Relaxed point defects in ScZnPO (R-3m)

Each is one defect in a periodic cell, named by the atoms that it adds and removes. Nearby atoms may have rearranged, and its site needn't be the most stable one. Unless it was free, the lattice is the bulk crystal's, which may come from another functional.

One interstitial H atom (HO14P14Sc14Zn14, charge +1), loosely relaxed in r2SCAN:
57
Lattice="-9.3573 -3.2415 0 -7.4858 6.4829 0 -1.8715 -1.0805 -9.6652" pbc="T T T"
O -9.384 -3.249 -8.879
O -14.968 0.004 -8.851
O -11.225 0.03 -8.875
O -7.469 -0.014 -8.88
O -3.741 -0.02 -8.898
O -13.087 3.255 -8.891
O -9.385 3.251 -8.9
Sc -11.227 -2.169 -8.379
Sc -7.495 -2.157 -8.376
Sc -16.846 1.078 -8.375
Sc -13.098 1.073 -8.376
Sc -9.365 1.072 -8.378
Sc -5.619 1.068 -8.374
Sc -11.238 4.309 -8.353
P -13.09 -1.084 -6.524
P -9.353 -1.084 -6.522
P -5.607 -1.088 -6.524
P -14.975 2.163 -6.52
P -11.226 2.17 -6.516
P -7.485 2.152 -6.523
P -9.361 5.394 -6.537
Zn -9.357 -3.237 -5.69
Zn -11.223 0.01 -5.695
Zn -7.479 -0.004 -5.677
Zn -3.751 0.006 -5.69
Zn -13.104 3.238 -5.686
Zn -9.346 3.233 -5.681
Zn -5.61 3.24 -5.707
Zn -9.372 5.401 -4.084
Zn -13.081 -1.09 -3.981
Zn -9.356 -1.091 -3.968
Zn -5.617 -1.075 -3.976
Zn -15.006 2.149 -3.976
Zn -11.236 2.191 -3.969
Zn -7.492 2.16 -3.969
P -11.223 0.028 -3.156
P -5.598 3.224 -3.153
P -9.39 -3.251 -3.119
P -7.489 0.001 -3.135
P -3.736 -0.007 -3.128
P -13.137 3.24 -3.145
P -9.355 3.269 -3.117
H -9.337 5.373 -1.833
Sc -7.511 -2.149 -1.27
Sc -13.09 1.081 -1.252
Sc -9.336 1.11 -1.267
Sc -5.599 1.061 -1.272
Sc -1.872 1.259 -1.278
Sc -11.389 4.239 -1.275
Sc -7.308 4.232 -1.279
O -9.379 5.413 -0.861
O -5.649 -1.117 -0.777
O -9.367 -1.029 -0.78
O -14.938 2.129 -0.776
O -11.254 2.149 -0.779
O -7.434 2.144 -0.781
O -3.733 2.188 -0.778

One interstitial H atom (HO14P14Sc14Zn14, charge -1), loosely relaxed in r2SCAN:
57
Lattice="-9.3573 -3.2415 0 -7.4858 6.4829 0 -1.8715 -1.0805 -9.6652" pbc="T T T"
H -5.607 -1.084 -9.141
O -9.356 -3.261 -8.871
O -14.989 0.021 -8.866
O -11.229 0 -8.872
O -7.616 0.084 -8.874
O -3.599 0.07 -8.864
O -13.123 3.077 -8.869
O -9.33 3.249 -8.874
Sc -11.151 -2.157 -8.405
Sc -7.322 -2.073 -8.435
Sc -5.617 0.862 -8.425
Sc -13.128 1 -8.41
Sc -16.845 1.068 -8.403
Sc -9.402 1.136 -8.413
Sc -11.421 4.426 -8.421
P -13.099 -1.097 -6.51
P -9.331 -1.082 -6.516
P -14.97 2.175 -6.491
P -11.234 2.163 -6.519
P -7.465 2.16 -6.507
P -9.361 5.383 -6.502
P -5.61 -1.087 -6.419
Zn -9.366 -3.242 -5.695
Zn -11.219 -0.004 -5.711
Zn -7.496 0.026 -5.66
Zn -3.716 0.007 -5.666
Zn -13.091 3.217 -5.655
Zn -9.348 3.223 -5.698
Zn -5.602 3.253 -5.693
Zn -13.105 -1.076 -3.987
Zn -9.352 -1.093 -3.984
Zn -11.228 2.148 -3.982
Zn -14.981 2.162 -3.961
Zn -7.487 2.184 -3.98
Zn -9.36 5.399 -3.984
Zn -5.618 -1.084 -3.928
P -11.226 -0.012 -3.152
P -9.365 -3.239 -3.122
P -7.492 0.018 -3.14
P -3.74 0.007 -3.114
P -13.096 3.234 -3.123
P -9.371 3.248 -3.137
P -5.613 3.244 -3.121
Sc -9.354 1.083 -1.272
Sc -5.606 1.096 -1.264
Sc -1.857 1.085 -1.262
Sc -11.225 4.326 -1.264
Sc -7.471 -2.155 -1.245
Sc -13.096 1.075 -1.238
Sc -7.485 4.333 -1.244
O -9.3 -1.06 -0.804
O -5.623 -1.078 -0.811
O -11.224 2.095 -0.808
O -14.965 2.164 -0.793
O -7.538 2.189 -0.811
O -3.728 2.17 -0.801
O -9.353 5.383 -0.795

One interstitial H atom (HO14P14Sc14Zn14, atomic moments summing to 0.7 μB), loosely relaxed in r2SCAN:
57
Lattice="-9.3573 -3.2415 0 -7.4858 6.4829 0 -1.8715 -1.0805 -9.6652" pbc="T T T"
O -9.364 -3.282 -8.87
O -7.503 -0.061 -8.866
O -3.745 -0.07 -8.944
O -11.211 0.05 -8.858
O -9.333 3.233 -8.876
O -13.135 3.276 -8.873
O -14.957 0.05 -8.84
Sc -11.242 -2.162 -8.396
Sc -7.507 -2.183 -8.386
Sc -16.827 1.06 -8.395
Sc -13.086 1.058 -8.387
Sc -9.348 1.066 -8.382
Sc -5.607 1.076 -8.394
Sc -11.243 4.306 -8.373
P -7.461 2.132 -6.562
P -11.245 2.176 -6.553
P -13.093 -1.107 -6.537
P -9.358 -1.103 -6.502
P -5.598 -1.081 -6.522
P -14.993 2.17 -6.483
P -9.37 5.384 -6.537
Zn -9.389 -3.25 -5.666
Zn -11.227 0.013 -5.731
Zn -7.48 -0.014 -5.683
Zn -3.742 -0.008 -5.66
Zn -9.331 3.201 -5.718
Zn -5.608 3.241 -5.706
Zn -13.121 3.252 -5.684
Zn -9.381 5.366 -4.052
Zn -13.084 -1.1 -3.97
Zn -9.377 -1.096 -3.957
Zn -5.595 -1.059 -3.953
Zn -7.482 2.137 -4.014
Zn -11.249 2.223 -4.031
Zn -15.041 2.175 -3.942
P -7.492 -0.008 -3.159
P -11.239 0.078 -3.217
P -13.139 3.247 -3.155
P -9.346 3.223 -3.205
P -5.611 3.227 -3.191
P -9.442 -3.242 -3.055
P -3.71 0.003 -3.086
H -9.235 5.625 -1.638
Sc -7.494 -2.171 -1.262
Sc -11.237 -1.695 -1.283
Sc -9.398 1.093 -1.257
Sc -5.63 1.05 -1.257
Sc -7.326 4.195 -1.263
Sc -11.358 4.26 -1.275
Sc -13.036 1.072 -1.243
O -5.657 -1.123 -0.789
O -9.247 -1.023 -0.787
O -14.936 2.104 -0.793
O -7.439 2.137 -0.785
O -11.226 2.22 -0.793
O -3.867 2.204 -0.785
O -9.359 5.087 -0.831
